Relaxed structures: amorphous SiO2/HfO2 with an oxide layer of 75% Mo and 25% Ra

Each slab has the added oxide between SiO2 below and HfO2 above. Learned potentials melted, quenched and relaxed it. DFT then relaxed only its middle, for up to 12 steps.

A slab (Hf24Mo6O116Ra2Si24), relaxed in r2SCAN:
172
Lattice="10.5 0 0 0 10.5 0 0 0 31" pbc="T T F"
O 2.996 5.014 5.158
O 5.246 6.572 5.499
O 5.366 3.873 5.559
Si 4.455 5.193 5.861
O 0.257 4.085 6.123
O 7.318 8.254 6.094
Si 1.819 4.564 6.226
O 7.016 1.911 6.298
O 10.146 8.079 6.448
Si 5.887 7.631 6.584
O 3.101 0.407 6.679
O 2.465 3.141 6.747
Si 5.922 2.995 6.819
O 4.772 8.794 6.837
O 1.563 6.036 6.889
Si 8.675 8.676 6.932
O 8.685 10.321 6.98
Si 8.118 1.306 7.332
Si 0.922 7.451 7.328
O 2.119 8.527 7.266
Si 3.167 1.871 7.427
O 9.255 2.443 7.443
Si 3.418 9.474 7.413
O 4.248 5.209 7.519
O 4.739 2.2 7.576
Si 10.026 3.853 7.576
O 6.521 4.073 7.91
O 9.201 5.213 7.977
O 6.17 6.789 7.957
Si 5.619 5.339 8.43
O 8.483 7.932 8.357
O 7.323 1.287 8.747
O 0.644 3.569 8.73
O 0.328 7.123 8.822
O 2.486 1.594 8.883
Si 9.276 6.598 8.876
O 3.622 9.763 9.015
O 9.616 0.956 9.817
Si 2.867 0.38 9.908
O 5.549 5.272 10.027
Si 8.019 1.051 10.161
Si 0.989 3.537 10.309
O 8.694 6.237 10.316
O 1.478 10.228 10.492
O 2.411 4.285 10.571
O 7.619 10.132 10.822
Si 0.256 0.692 10.94
O 3.826 0.981 11.048
O 1.004 2.113 11.129
O 10.353 4.295 11.193
O 7.697 2.184 11.256
Si 5.719 5.384 11.64
Si 8.396 6.686 11.833
O 6.784 6.551 12.047
O 8.88 8.197 12.028
Si 2.924 4.58 12.101
Si 8.475 9.725 12.13
O 9.883 0.098 12.2
O 4.189 5.603 12.168
O 6.356 4.076 12.328
Si 3.989 1.641 12.521
Si 6.888 2.581 12.614
O 3.433 3.158 12.669
Si 0.024 4.779 12.736
O 5.579 1.657 12.844
O 1.613 5.163 12.898
O 9.347 5.883 12.879
O 7.528 10.025 13.406
O 3.114 0.746 13.529
O 7.906 2.489 13.883
O 10.207 3.686 13.901
O 8.911 8.481 14.894
O 1.315 9.358 14.933
O 0.584 1.518 15.046
Mo 9.508 2.332 14.984
Si 7.917 9.796 14.951
Hf 2.484 0.506 15.333
O 8.762 0.584 15.481
O 0.687 6.628 15.486
O 4.694 0.514 15.631
Mo 0.107 8.208 15.622
O 4.871 7.873 16.139
O 6.808 9.568 16.072
O 2.654 2.173 16.445
O 9.257 3.048 16.548
O 4.328 4.935 16.503
Mo 4.88 9.673 16.768
O 3.089 9.709 16.952
Mo 4.561 6.428 17.294
O 10.399 8.604 17.295
O 9.067 5.844 17.688
O 1.837 4.622 17.811
Mo 2.56 3.083 17.986
O 3.147 6.901 18.142
Ra 8.369 0.021 18.235
O 5.496 9.957 18.42
O 5.863 6.333 18.516
O 6.989 2.989 18.608
Hf 8.543 4.345 18.581
O 4.11 3.117 18.813
O 1.37 2.27 19.051
O 0.73 10.208 19.143
Ra 0.687 6.692 19.163
Hf 5.848 2.752 20.148
O 9.913 4.192 20.138
O 7.649 5.291 20.147
O 6.955 0.914 20.382
O 7.023 8.304 20.445
O 9.55 8.643 20.413
O 4.472 1.123 20.499
O 9.585 1.123 20.55
Hf 5.994 6.495 20.628
O 4.507 8.093 20.552
O 5.012 4.655 20.687
Mo 0.353 9.918 20.776
Hf 5.663 9.856 20.822
Hf 0.466 2.636 20.898
O 1.63 8.771 21.285
O 2.34 6.182 21.491
O 1.412 0.843 21.627
O 2.242 3.214 21.605
O 7.295 3.048 21.732
Hf 8.56 4.817 21.945
Hf 8.176 1.19 22.048
Hf 3.318 1.348 22.084
Hf 3.545 4.697 22.059
Hf 3.252 7.883 22.058
Hf 8.351 8.185 22.066
O 7.217 6.432 22.274
O 9.72 6.463 22.443
O 7.068 9.926 22.38
O 9.779 2.982 22.53
O 4.253 9.932 22.455
O 9.685 9.964 22.532
O 4.558 2.871 22.593
O 4.643 6.439 22.577
O 3.319 1.203 24.188
O 8.57 1.203 24.177
O 3.32 4.682 24.186
O 8.571 4.68 24.178
O 3.333 8.191 24.183
O 8.584 8.192 24.173
O 0.6 1.194 24.383
O 5.848 1.193 24.382
O 0.6 4.687 24.384
O 5.849 4.687 24.382
O 0.611 8.19 24.374
O 5.859 8.191 24.37
Hf 4.732 2.941 24.674
Hf 9.983 2.939 24.667
Hf 4.744 6.44 24.665
Hf 9.996 6.438 24.66
Hf 4.743 9.941 24.666
Hf 9.996 9.94 24.658
Hf 2.074 1.191 25.774
Hf 7.327 1.192 25.766
Hf 2.075 4.686 25.773
Hf 7.327 4.687 25.766
Hf 2.082 8.189 25.767
Hf 7.333 8.19 25.758
O 8.62 2.941 26.146
O 3.378 6.439 26.137
O 8.628 6.439 26.129
O 3.377 9.942 26.139
O 8.629 9.943 26.127
O 0.926 2.939 26.197
O 3.37 2.942 26.155
O 6.179 2.941 26.195
O 0.937 6.443 26.191
O 6.188 6.444 26.187
O 0.936 9.937 26.19
O 6.189 9.938 26.188

A slab (Hf24Mo6O116Ra2Si24), relaxed in r2SCAN:
172
Lattice="10.5 0 0 0 10.5 0 0 0 31" pbc="T T F"
O 10.183 8.895 5.301
O 0.717 1.18 5.524
O 9.416 6.224 5.572
O 10.373 3.712 5.65
O 7.665 4.291 5.922
O 4.187 0.811 6.019
Si 0.645 10.102 5.996
O 5.076 3.48 6.064
Si 9.2 7.764 6.067
O 7.568 8.087 6.121
O 2.51 2.918 6.201
Si 9.216 4.729 6.226
O 2.205 9.547 6.152
Si 0.905 2.618 6.327
O 4.89 8.663 6.474
Si 3.995 2.358 6.593
O 5.842 6.102 6.632
Si 6.223 4.49 6.67
Si 3.746 9.859 6.693
Si 6.169 7.696 6.93
O 10.27 10.38 7.33
O 9.73 7.758 7.602
O 0.59 2.769 7.947
O 9.373 4.705 7.856
O 4.166 2.169 8.213
O 6.368 3.982 8.198
Si 9.988 9.17 8.343
O 3.679 10.112 8.313
O 6.127 0.39 8.495
O 6.428 7.874 8.553
Si 10.389 3.931 8.869
Si 4.596 0.791 8.976
O 0.977 9.071 8.964
O 8.571 9.499 9.021
O 8.451 1.457 9.213
Si 7.507 0.156 9.269
O 0.937 5.017 9.451
Si 6.48 4.288 9.803
O 7.254 5.706 9.831
Si 6.422 7.087 9.93
O 9.822 3.329 10.243
O 4.833 6.835 10.175
Si 0.938 8.532 10.526
O 4.622 0.86 10.614
Si 8.612 2.34 10.551
O 7.242 3.156 10.639
O 1.773 7.173 10.621
O 5.211 4.44 10.809
O 9.863 8.192 10.81
O 6.976 10.36 10.751
Si 1.439 5.608 10.859
O 7.17 7.876 11.102
O 2.872 5.002 11.218
Si 4.31 5.716 11.243
Si 5.652 0.074 11.646
O 1.461 9.471 11.743
Si 8.581 8.123 11.823
O 8.85 1.499 11.896
O 0.447 5.397 12.129
O 4.914 9.219 12.089
O 4.416 6.569 12.635
O 8.515 9.459 12.722
O 8.838 6.832 12.752
O 6.451 0.734 12.934
Si 8.099 0.513 12.955
Si 4.487 8.102 13.197
Si 10.277 6.328 13.271
Si 1.534 8.991 13.318
O 0.705 7.616 13.533
O 3.049 8.627 13.745
O 0.859 10.133 14.234
O 8.761 0.859 14.391
O 5.555 8.101 14.393
O 9.99 5.598 14.699
O 7.392 6.429 15.076
O 0.418 2.467 15.174
Mo 10.417 0.876 15.357
Mo 8.766 5.849 16.117
Mo 6.168 7.706 16.145
O 2.987 4.238 16.262
O 1.699 0.448 16.618
O 6.586 9.323 16.576
O 8.519 4.297 16.735
O 9.614 0.675 16.879
O 5.548 3.1 16.884
O 4.667 7.289 16.873
O 9.854 6.865 17.244
O 7.35 6.772 17.406
Mo 3.963 3.538 17.478
Ra 7.237 1.241 17.935
O 3.235 2.046 18.237
Ra 2.228 6.968 18.247
Mo 2.049 0.457 18.337
O 3.423 9.874 18.655
O 0.644 2.113 18.794
O 4.048 4.774 18.769
Hf 8.705 7.425 18.899
O 0.703 9.913 18.864
O 0.407 4.91 19.136
O 7.788 9.129 19.081
Mo 0.406 3.41 19.959
O 9.002 3.183 20.346
O 8.475 6.004 20.264
O 9.977 8.007 20.318
O 5.768 3.257 20.546
O 5.72 0.55 20.579
O 2.2 0.642 20.608
O 2.205 3.378 20.561
O 2.602 6.011 20.602
O 5.568 8.531 20.658
O 2.215 8.583 20.703
O 9.148 0.289 20.791
O 5.724 5.762 20.775
Hf 3.994 4.583 20.928
Hf 7.274 9.711 20.946
Hf 7.349 4.468 21.039
Hf 0.495 9.703 21.024
Hf 3.926 9.689 20.981
O 0.343 2.897 21.932
Hf 5.684 1.893 22.142
Hf 9.375 6.961 22.14
Hf 9.131 1.773 22.186
Hf 2.213 1.941 22.178
Hf 2.182 7.104 22.199
Hf 5.684 7.155 22.202
O 7.603 8.181 22.176
O 3.949 3.03 22.34
O 7.474 2.974 22.436
O 0.41 8.336 22.541
O 3.937 8.281 22.486
O 3.949 0.501 22.579
O 7.37 0.472 22.643
O 0.443 5.769 22.583
O 0.502 0.528 22.654
O 3.994 5.733 22.677
O 7.555 5.673 22.664
O 2.215 1.637 24.3
O 5.714 1.635 24.301
O 9.22 1.639 24.302
O 2.213 6.887 24.299
O 5.717 6.883 24.297
O 9.225 6.889 24.3
O 2.211 4.359 24.497
O 5.713 4.357 24.494
O 9.214 4.36 24.494
O 2.216 9.61 24.5
O 5.714 9.607 24.494
O 9.216 9.61 24.499
Hf 0.466 0.225 24.787
Hf 3.964 0.223 24.785
Hf 7.464 0.221 24.786
Hf 0.463 5.476 24.783
Hf 3.962 5.471 24.779
Hf 7.463 5.472 24.781
Hf 2.21 2.887 25.886
Hf 5.711 2.885 25.886
Hf 9.214 2.889 25.886
Hf 2.215 8.136 25.886
Hf 5.714 8.133 25.884
Hf 9.217 8.138 25.888
O 0.464 1.595 26.259
O 3.962 1.59 26.259
O 7.46 1.59 26.257
O 0.46 4.037 26.312
O 3.963 4.031 26.307
O 7.462 4.033 26.308
O 0.464 6.843 26.259
O 3.966 6.838 26.253
O 7.465 6.84 26.253
O 0.466 9.285 26.316
O 3.966 9.28 26.311
O 7.463 9.282 26.311

A slab (Hf24Mo6O116Ra2Si24), relaxed in r2SCAN:
172
Lattice="10.5 0 0 0 10.5 0 0 0 31" pbc="T T F"
O 1.71 0.561 5.428
O 2.025 3.406 5.556
O 2.77 6.049 5.818
O 9.518 6.581 5.808
O 8.828 3.955 5.867
O 4.935 7.755 5.931
O 2.35 8.626 5.936
O 10.242 9.147 5.902
Si 1.447 2 6.149
O 10.325 1.927 6.272
Si 1.227 9.735 6.271
O 7.623 1.511 6.377
Si 3.375 7.465 6.387
Si 2.111 4.739 6.532
O 7.717 8.217 6.483
Si 8.882 2.516 6.644
Si 9.323 7.994 6.59
Si 9.522 5.212 6.651
Si 6.15 8.318 6.903
O 0.576 4.932 7.03
O 5.924 9.937 6.995
Si 6.875 0.625 7.543
O 2.175 1.933 7.606
O 3.033 4.495 7.827
O 1.116 10.161 7.861
O 8.635 5.38 8.018
O 3.365 7.484 8.012
O 9.944 7.774 8.097
O 8.842 2.826 8.242
O 5.944 7.46 8.283
O 8.086 10.448 8.388
O 5.98 1.523 8.535
Si 1.67 0.915 8.759
Si 8.258 4.146 8.993
Si 4.543 7.228 9.101
O 6.67 3.954 9.217
Si 3.481 4.5 9.361
O 0.458 1.669 9.62
O 4.496 5.725 9.633
Si 5.786 2.659 9.731
O 4.224 3.115 9.703
Si 10.078 7.823 9.679
O 2.582 0.209 9.888
Si 8.274 10.217 9.966
O 1.033 7.266 10.115
O 9.652 9.352 10.135
O 2.176 4.81 10.254
O 4.716 8.253 10.335
O 9.129 4.196 10.362
O 8.973 6.907 10.42
O 8.602 1.21 10.565
O 6.964 9.644 10.696
Si 1.676 6.109 11.095
O 6.173 2.257 11.245
Mo 10.201 1.678 11.372
Si 5.921 8.579 11.393
Si 2.308 0.033 11.487
Si 9.617 4.649 11.842
O 6.86 7.322 11.785
O 1.418 1.366 11.866
O 0.479 5.482 11.974
O 2.863 6.762 11.954
Si 8.416 7.035 11.951
O 1.328 9.315 12.014
O 3.674 0.151 12.204
O 9.939 3.13 12.417
O 9.75 0.282 12.507
O 8.53 5.549 12.604
O 9.387 8.133 12.68
O 5.197 8.866 12.781
Si 6.081 2.195 12.925
Si 10.446 9.329 12.915
O 5.92 0.627 13.379
O 4.737 2.979 13.398
Si 4.492 10.286 13.601
O 7.342 2.83 13.701
Mo 3.522 7.322 13.688
O 4.812 6.394 14.251
O 1.192 1.73 14.398
O 3.651 9.053 14.47
O 0.276 9.487 14.476
O 3.777 0.903 14.666
O 2.227 6.843 14.665
O 2.758 3.913 14.838
Mo 3.893 2.708 15.138
Mo 0.263 0.695 15.339
O 9.211 1.503 15.316
Hf 7.618 2.849 15.756
O 5.539 3.127 15.924
O 6.374 8.74 16.109
O 8.784 4.171 16.477
O 7.197 1.161 16.791
O 1.074 0.757 16.911
O 3.39 2.375 17.002
O 0.813 7.934 17.012
O 8.959 9.459 16.963
O 8.704 6.729 17.241
Ra 3.621 7.809 17.217
Mo 6.65 9.947 17.292
O 4.97 0.064 17.448
Mo 9.75 8.072 17.735
O 1.169 4.121 17.943
Hf 5.353 2.199 18.067
O 6.851 3.551 18.112
Hf 1.676 2.271 18.255
Hf 8.42 4.914 18.353
O 6.925 9.12 18.869
O 0.153 1.2 19.268
O 10.1 6.358 19.331
O 2.785 0.926 19.368
O 6.406 1.133 19.39
O 7.031 5.99 19.366
O 2.891 6.202 19.438
O 10.166 8.905 19.41
O 2.893 8.833 19.472
O 4.338 3.008 19.646
Hf 1.255 5.149 19.689
O 9.285 3.693 19.901
Hf 1.356 9.986 19.982
O 1.598 3.234 20.414
Hf 6.628 10.245 20.763
Hf 10.058 2.139 20.908
O 5.25 8.655 20.878
Hf 3.264 1.964 20.994
Ra 6.637 3.567 20.958
Hf 6.654 7.126 20.968
Hf 3.213 7.507 20.978
Hf 9.919 7.556 21.1
O 8.082 8.668 21.124
O 8.397 1.034 21.433
O 1.284 8.614 21.413
O 1.379 0.893 21.545
O 1.259 6.104 21.526
O 4.887 6.162 21.542
O 4.913 0.884 21.561
O 8.43 6.153 21.612
O 3.124 2.155 23.186
O 6.625 2.162 23.191
O 10.118 2.159 23.18
O 3.133 7.403 23.181
O 6.64 7.41 23.185
O 10.123 7.404 23.176
O 3.13 4.876 23.382
O 6.629 4.882 23.388
O 10.128 4.876 23.378
O 3.132 10.128 23.373
O 6.63 10.132 23.381
O 10.126 10.131 23.37
Hf 1.377 0.743 23.659
Hf 4.88 0.746 23.672
Hf 8.377 0.75 23.665
Hf 1.379 5.989 23.663
Hf 4.88 5.994 23.67
Hf 8.382 5.997 23.667
Hf 3.125 3.405 24.773
Hf 6.627 3.412 24.778
Hf 10.125 3.406 24.77
Hf 3.131 8.657 24.764
Hf 6.635 8.659 24.77
Hf 10.13 8.658 24.76
O 1.37 2.109 25.134
O 4.872 2.112 25.147
O 8.378 2.116 25.143
O 1.379 7.362 25.129
O 4.885 7.362 25.14
O 8.389 7.366 25.142
O 1.377 4.553 25.197
O 4.874 4.555 25.202
O 8.379 4.56 25.198
O 1.38 9.803 25.184
O 4.88 9.803 25.194
O 8.383 9.809 25.192

A slab (Hf24Mo6O116Ra2Si24), relaxed in r2SCAN:
172
Lattice="10.5 0 0 0 10.5 0 0 0 31" pbc="T T F"
O 8.546 9.016 5.306
O 9.991 1.163 5.503
O 8.214 6.169 5.535
O 1.482 3.083 5.931
O 9.409 3.753 5.948
O 6.736 4.058 6.131
Si 7.879 7.685 6.069
Si 9.007 10.452 6.057
O 2.165 5.665 6.215
O 6.249 7.796 6.224
O 7.59 0.715 6.274
Si 10.462 2.546 6.292
Si 8.198 4.75 6.378
O 3.49 7.952 6.518
O 4.088 3.887 6.552
Si 2.477 4.132 6.699
O 5.176 10.099 6.74
Si 4.969 8.501 6.962
Si 2.273 7.023 7.113
Si 5.566 3.624 7.18
O 0.841 7.789 7.162
Si 6.334 0.602 7.292
O 9.816 9.944 7.382
O 5.664 2.043 7.493
O 8.616 7.689 7.507
O 10.492 2.224 7.874
Si 10.016 8.405 7.883
O 8.33 4.993 7.995
O 2.137 4.033 8.284
O 5.89 4.426 8.579
O 2.608 6.528 8.638
O 4.992 8.235 8.551
O 6.987 0.029 8.658
Si 7.31 4.896 9.259
O 1.145 0.536 9.441
Si 0.05 1.725 9.386
Si 2.588 5.123 9.414
O 10.194 8.224 9.453
O 9.054 1.283 9.719
O 6.572 6.209 9.934
Si 7.772 0.385 10.011
O 2.895 9.184 10.013
O 4.007 4.794 10.093
Si 4.385 8.517 10.085
O 0.398 2.808 10.53
O 7.896 4.136 10.577
O 1.484 5.149 10.583
Si 5.164 5.772 10.715
Si 1.805 10.199 10.664
O 6.685 1.28 10.763
O 8.354 9.586 10.803
O 4.325 7.124 10.912
Si 9.733 8.736 10.91
O 5.238 9.409 11.167
Si 1.071 3.884 11.508
O 0.548 9.515 11.461
O 2.502 0.719 11.672
O 9.424 7.443 11.842
O 5.763 4.944 11.982
Si 7.228 4.245 12.089
O 4.658 2.086 12.239
Si 6.181 1.571 12.254
O 2.318 3.251 12.297
Si 3.103 1.878 12.605
O 0.068 4.533 12.605
O 7.126 2.781 12.749
Si 5.404 9.415 12.815
O 6.349 0.22 13.111
Mo 10.352 6.36 13.054
O 1.384 7.025 13.106
O 8.109 5.101 13.164
O 5.986 8.071 13.475
O 3.984 9.761 13.556
O 2.938 1.515 14.178
O 4.083 6.296 14.154
O 9.71 6.573 14.626
Si 3.428 0.085 14.854
Mo 5.256 7.115 15.042
Mo 7.905 5.008 15.082
O 6.713 3.8 15.215
O 7.062 6.566 15.496
O 2.123 9.892 15.532
O 4.694 8.604 15.786
O 7.191 10.033 15.756
O 4.481 0.542 16.015
O 9.245 4.413 15.971
O 9.907 10.45 16.303
O 4.747 6.102 16.663
Mo 5.977 10.027 16.915
Mo 0.926 10.061 16.981
Ra 4.47 3.111 17.199
Ra 8.82 2.324 17.571
O 3.196 8.045 17.738
O 1.308 1.008 17.943
O 6.363 0.973 17.936
O 0.737 8.614 17.931
O 6.326 8.63 17.935
O 6.687 4.348 18.004
O 2.547 5.099 17.972
Mo 3.688 6.476 18.146
O 5.036 6.483 19.45
O 10.485 3.042 19.72
O 5.217 2.863 19.796
O 0.03 6.457 19.846
O 7.772 2.833 19.938
O 2.496 2.976 19.902
Hf 6.563 4.609 19.91
O 7.59 6.515 19.947
O 2.537 6.619 19.914
O 5.189 10.007 19.907
O 7.708 10.003 19.932
O 10.443 10.076 19.904
O 2.43 9.993 19.952
Hf 6.494 8.312 20.124
Hf 1.209 1.248 20.211
Hf 1.193 4.737 20.171
Hf 1.091 8.307 20.175
Hf 6.372 1.174 20.283
Hf 3.87 2.994 21.383
Hf 9.128 3.012 21.436
O 4.981 4.789 21.404
Hf 9.065 6.466 21.368
Hf 3.805 9.96 21.404
Hf 9.08 10.023 21.426
Hf 3.857 6.476 21.461
O 5.004 8.137 21.529
O 10.282 4.724 21.632
O 10.195 8.239 21.62
O 4.955 1.238 21.723
O 10.251 1.307 21.659
O 7.76 4.698 21.796
O 2.442 4.769 21.819
O 7.696 8.27 21.841
O 2.451 1.244 21.852
O 7.693 1.21 21.894
O 2.423 8.242 21.862
O 3.597 2.988 23.526
O 8.847 2.989 23.533
O 3.599 6.486 23.525
O 8.849 6.485 23.532
O 3.598 9.984 23.525
O 8.85 9.986 23.533
O 1.069 2.99 23.722
O 6.321 2.992 23.725
O 1.071 6.49 23.723
O 6.323 6.492 23.726
O 1.07 9.991 23.724
O 6.322 9.993 23.724
Hf 2.184 1.242 24.009
Hf 7.436 1.242 24.016
Hf 2.185 4.74 24.01
Hf 7.437 4.741 24.018
Hf 2.186 8.24 24.01
Hf 7.438 8.242 24.017
Hf 4.85 2.99 25.11
Hf 10.102 2.99 25.116
Hf 4.85 6.49 25.111
Hf 10.102 6.49 25.115
Hf 4.849 9.99 25.11
Hf 10.102 9.99 25.117
O 0.748 1.242 25.537
O 3.555 1.239 25.48
O 5.996 1.241 25.538
O 8.806 1.242 25.489
O 0.749 4.739 25.536
O 3.557 4.742 25.481
O 5.996 4.74 25.538
O 8.807 4.742 25.492
O 0.748 8.242 25.536
O 3.556 8.238 25.483
O 5.996 8.243 25.538
O 8.808 8.238 25.49

A slab (Hf24Mo6O116Ra2Si24), relaxed in r2SCAN:
172
Lattice="10.5 0 0 0 10.5 0 0 0 31" pbc="T T F"
O 1.194 2.421 5.285
O 9.444 0.815 5.644
O 3.773 2.955 5.71
O 1.853 4.984 5.667
O 1.628 7.661 5.762
O 5.391 8.342 5.918
O 7.312 9.922 5.943
Si 2.246 3.444 6.002
O 3.962 6.274 5.989
O 5.031 0.62 6.059
Si 0.433 1.247 6.106
O 1.341 10.381 6.063
O 9.752 8.802 6.233
Si 2.404 6.354 6.357
O 6.418 5.698 6.49
Si 0.856 8.887 6.501
Si 5.823 9.786 6.532
Si 8.786 10.09 6.496
Si 4.861 2.137 6.617
O 6.269 3.005 6.629
Si 5.295 6.881 6.632
Si 6.443 4.4 7.482
O 0.125 1.775 7.61
O 2.088 3.343 7.601
O 2.34 6.485 7.986
O 1.108 8.76 8.098
O 8.699 10.322 8.111
O 4.353 1.982 8.168
O 5.27 7.155 8.234
O 5.719 9.681 8.161
O 5.158 4.375 8.477
O 7.704 4.504 8.513
Si 0.986 2.712 8.59
Si 1.553 7.498 9
Si 5.941 8.342 9.09
O 0.121 3.906 9.237
O 7.571 8.203 9.238
Si 4.447 3.159 9.279
O 0.304 6.623 9.509
Si 8.402 9.587 9.51
O 1.561 1.718 9.71
O 3.099 3.842 9.852
Si 7.713 4.605 10.146
Si 0.076 5.196 10.216
O 2.365 8.081 10.271
O 9.765 9.407 10.365
O 5.254 8.349 10.532
O 7.414 10.429 10.512
O 5.192 2.539 10.599
O 9.047 5.3 10.729
O 6.369 5.382 10.68
O 7.691 3.115 10.804
O 2.688 0.069 11.345
Si 1.736 1.38 11.272
O 1.237 4.985 11.342
Si 2.632 4.149 11.373
Si 2.384 8.991 11.623
Si 6.402 2.687 11.689
O 0.275 0.947 11.849
Si 10.172 9.938 11.857
O 2.34 2.683 12.041
O 3.838 5.041 11.977
Si 5.45 5.279 12.046
Si 5.174 8.212 12.144
Si 7.287 10.392 12.133
O 0.892 8.951 12.324
O 6.738 1.359 12.545
O 3.621 8.474 12.535
O 6.027 3.906 12.722
O 5.629 6.753 12.698
O 6.235 9.304 12.725
O 8.777 10.002 12.723
O 3.975 6.763 15.54
O 1.571 2.401 15.652
O 6.458 5.245 15.92
O 10.028 0.646 16.159
O 1.185 5.818 16.567
Mo 0.326 2.047 16.744
O 9.598 3.408 16.723
Mo 5.163 6.3 16.65
O 8.867 6.253 16.841
Ra 8.191 9.303 16.831
O 6.649 2.784 17.107
Hf 7.905 4.392 17.089
O 5.942 7.775 17.259
O 0.037 8.276 17.533
Mo 0.018 6.532 17.583
O 5.758 0.229 17.842
O 4.015 2.455 18.137
O 4.472 5.471 18.085
Mo 5.658 1.918 18.31
O 1.049 1.743 18.381
O 8.258 0.884 18.628
O 2.45 7.117 18.645
O 7.763 4.595 18.954
O 2.356 4.189 19.059
O 10.23 5.784 19.237
Ra 4.462 8.912 19.367
Mo 3.03 5.762 19.565
Hf 2.392 2.293 19.802
O 6.178 2.158 20.041
O 3.644 0.769 20.113
Mo 8.456 0.895 20.35
Hf 8.848 5.027 20.568
O 9.761 10.223 20.55
O 9.066 2.624 20.696
O 4.451 6.254 20.654
O 6.961 10.339 20.833
O 1.886 5.956 20.949
O 7.479 6.305 21.198
O 3.766 3.035 21.323
O 1.157 2.683 21.421
Hf 4.897 1.356 21.646
O 1.618 9.817 21.805
O 9.955 6.304 22.017
O 4.786 9.736 22.008
O 8.71 0.854 22.56
O 8.639 4.321 22.581
Hf 9.8 2.696 22.727
Hf 4.706 6.196 22.749
Hf 10.273 9.839 22.652
Hf 1.344 6.296 22.799
O 8.557 8.583 22.79
Hf 6.854 9.721 22.791
O 3.166 7.588 22.919
Hf 2.503 3.036 22.954
Hf 8.096 6.428 23.033
O 3.377 1.194 23.077
O 3.161 4.95 23.09
Hf 3.044 9.612 23.081
O 6.127 1.034 23.319
O 6.136 7.829 23.343
O 0.61 1.154 23.445
O 0.749 4.296 23.392
O 6.16 5.022 23.372
O 0.709 8.156 23.46
O 4.545 2.831 24.991
O 9.795 2.832 24.989
O 4.544 6.334 24.989
O 9.794 6.334 24.988
O 4.543 9.831 24.988
O 9.794 9.834 24.988
O 1.823 2.825 25.185
O 7.072 2.826 25.186
O 1.822 6.324 25.185
O 7.073 6.324 25.187
O 1.822 9.825 25.185
O 7.072 9.825 25.184
Hf 0.709 1.075 25.474
Hf 5.959 1.075 25.473
Hf 0.71 4.575 25.473
Hf 5.96 4.576 25.474
Hf 0.71 8.075 25.471
Hf 5.96 8.075 25.473
Hf 3.295 2.824 26.575
Hf 8.546 2.826 26.575
Hf 3.295 6.324 26.574
Hf 8.546 6.325 26.573
Hf 3.295 9.823 26.573
Hf 8.545 9.825 26.574
O 4.591 1.077 26.945
O 9.841 1.08 26.947
O 4.59 4.579 26.946
O 9.841 4.58 26.943
O 4.59 8.08 26.946
O 9.841 8.08 26.944
O 2.15 1.074 26.999
O 7.4 1.075 26.998
O 2.149 4.574 27
O 7.4 4.575 27.002
O 2.15 8.074 26.997
O 7.401 8.075 26.999
